Relaxed crystal structures

ScGa3N4 (Cm), relaxed in r2SCAN+rVV10:
{"group": "Cm", "cell": {"a": 11.895, "b": 3.257, "c": 5.653, "beta": 118.35}, "sites": [["Sc", "2a", 0, 0, 0], ["Ga", "2a", 0.2433, 0, 0.9037], ["Ga", "2a", 0.4971, 0, 0.4914], ["Ga", "2a", 0.7492, 0, 0.4162], ["N", "2a", 0.0568, 0, 0.7065], ["N", "2a", 0.3065, 0, 0.3012], ["N", "2a", 0.5644, 0, 0.2422], ["N", "2a", 0.8013, 0, 0.8011]]}

ScIn3N4 (Cm), relaxed in r2SCAN+rVV10:
{"group": "Cm", "cell": {"a": 12.788, "b": 3.534, "c": 6.104, "beta": 118.45}, "sites": [["Sc", "2a", 0, 0, 0], ["In", "2a", 0.2495, 0, 0.912], ["In", "2a", 0.4986, 0, 0.4979], ["In", "2a", 0.7464, 0, 0.4127], ["N", "2a", 0.0568, 0, 0.7289], ["N", "2a", 0.3063, 0, 0.305], ["N", "2a", 0.5531, 0, 0.2128], ["N", "2a", 0.8132, 0, 0.8103]]}

YIn3N4 (Cm), relaxed in r2SCAN+rVV10:
{"group": "Cm", "cell": {"a": 13.013, "b": 3.615, "c": 6.239, "beta": 118.7}, "sites": [["Y", "2a", 0, 0, 0], ["In", "2a", 0.2436, 0, 0.9028], ["In", "2a", 0.4972, 0, 0.4905], ["In", "2a", 0.7492, 0, 0.4151], ["N", "2a", 0.0538, 0, 0.7079], ["N", "2a", 0.3039, 0, 0.2981], ["N", "2a", 0.5603, 0, 0.2313], ["N", "2a", 0.8028, 0, 0.8022]]}

YGa3N4 (Cm), relaxed in r2SCAN+rVV10:
{"group": "Cm", "cell": {"a": 12.148, "b": 3.328, "c": 5.778, "beta": 117.91}, "sites": [["Y", "2a", 0, 0, 0], ["Ga", "2a", 0.2398, 0, 0.8935], ["Ga", "2a", 0.5006, 0, 0.4891], ["Ga", "2a", 0.753, 0, 0.4175], ["N", "2a", 0.0579, 0, 0.6914], ["N", "2a", 0.3094, 0, 0.2983], ["N", "2a", 0.5747, 0, 0.2609], ["N", "2a", 0.7937, 0, 0.7925]]}
